Relaxed crystal structures

GaAl3O6 (R-3), relaxed in HSE06:
{"group": "R-3", "cell": {"a": 4.81, "c": 26.206}, "sites": [["Ga", "6c", 0, 0, 0.0722], ["Al", "6c", 0, 0, 0.1751], ["Al", "6c", 0, 0, 0.3247], ["Al", "6c", 0, 0, 0.4272], ["O", "18f", 0.0011, 0.3112, 0.1259], ["O", "18f", 0.0115, 0.7052, 0.3746]]}

GaSiAsTe2 (Cc), relaxed in HSE06:
{"group": "Cc", "cell": {"a": 6.996, "b": 12.354, "c": 7.014, "beta": 111.14}, "sites": [["Ga", "4a", 0.02, 0.397, 0], ["Si", "4a", 0.0198, 0.7466, -0.024], ["Te", "4a", 0.3677, 0.0815, 0.0949], ["Te", "4a", 0.4147, 0.4066, 0.1316], ["As", "4a", 0.392, 0.731, 0.1075]]}

Sr2BiGaO6 (P21/c), relaxed in HSE06:
{"group": "P2_1/n", "cell": {"a": 5.678, "b": 5.679, "c": 8.02, "beta": 90.13}, "sites": [["Sr", "4e", 0.0055, 0.5274, 0.2492], ["Ga", "2a", 0, 0, 0], ["Bi", "2d", 0, 0, 0.5], ["O", "4e", -0.0648, -0.0124, 0.2446], ["O", "4e", 0.2126, 0.2768, 0.0342], ["O", "4e", 0.2771, -0.2133, 0.0339]]}

GaAlTe3 (Cm), relaxed in HSE06:
{"group": "Cm", "cell": {"a": 14.083, "b": 4.186, "c": 6.116, "beta": 115.78}, "sites": [["Ga", "2a", 0.338, 0, 0.338], ["Al", "2a", 0.6602, 0, 0.6605], ["Te", "2a", 0.1594, 0, 0.3885], ["Te", "2a", 0.8386, 0, 0.0654], ["Te", "2a", 0.4995, 0, 0.7504]]}

InGaTe3 (Cm), relaxed in r2SCAN:
{"group": "Cm", "cell": {"a": 14.371, "b": 4.29, "c": 6.242, "beta": 115.52}, "sites": [["Ga", "2a", 0.337, 0, 0.356], ["In", "2a", 0.6591, 0, 0.6758], ["Te", "2a", 0.1559, 0, 0.3736], ["Te", "2a", 0.8452, 0, 0.1002], ["Te", "2a", 0.4887, 0, 0.7677]]}

InGaAl2Te6 (P1), relaxed in HSE06:
{"group": "P1", "cell": {"a": 7.442, "b": 8.479, "c": 7.506, "alpha": 55.71, "beta": 100.56, "gamma": 73.36}, "sites": [["Ga", "1a", 0.676, 0.662, 0.338], ["In", "1a", 0.6899, 0.152, 0.3524], ["Al", "1a", 0.3178, 0.3383, 0.6634], ["Al", "1a", 0.3349, 0.8302, 0.6737], ["Te", "1a", 0.3285, 0.7167, 0.4037], ["Te", "1a", 0.3127, 0.2214, 0.3984], ["Te", "1a", 0.9956, 0.3816, 0.7457], ["Te", "1a", 0.0313, 0.8492, 0.7844], ["Te", "1a", 0.6908, 0.5546, 0.0663], ["Te", "1a", 0.6744, 0.0422, 0.0581]]}

InGaAl2Te6 (P1), relaxed in HSE06:
{"group": "P1", "cell": {"a": 7.484, "b": 7.508, "c": 7.307, "alpha": 98.19, "beta": 98.51, "gamma": 120.99}, "sites": [["Al", "1a", 0.6145, 0.4455, 0.004], ["Al", "1a", 0.4516, 0.6207, 0.508], ["Ga", "1a", 0.2536, 0.7514, -0.0008], ["In", "1a", 0.7559, 0.2506, 0.5016], ["Te", "1a", 0.3014, 0.4574, 0.1281], ["Te", "1a", 0.4373, 0.2963, 0.6278], ["Te", "1a", 0.9828, 0.8003, 0.1429], ["Te", "1a", 0.821, 0.9672, 0.6473], ["Te", "1a", 0.6401, 0.1274, 0.0969], ["Te", "1a", 0.1493, 0.6641, 0.6179]]}

InGaAl2Te6 (P21), relaxed in HSE06:
{"group": "P2_1", "cell": {"a": 7.368, "b": 13.221, "c": 7.753, "beta": 89.98}, "sites": [["Ga", "2a", 0.911, 0.16, 0.1189], ["Al", "2a", 0.0743, 0.3416, 0.8807], ["Al", "2a", 0.4269, 0.3143, 0.1397], ["In", "2a", 0.5878, 0.5023, 0.8903], ["Te", "2a", 0.0667, 1.0022, 0.2738], ["Te", "2a", 0.9105, 0.178, 0.7904], ["Te", "2a", 0.0768, 0.3295, 0.2251], ["Te", "2a", 0.5909, 0.1594, 0.2876], ["Te", "2a", 0.42, 0.3159, 0.7954], ["Te", "2a", 0.5732, 0.4809, 0.2398]]}
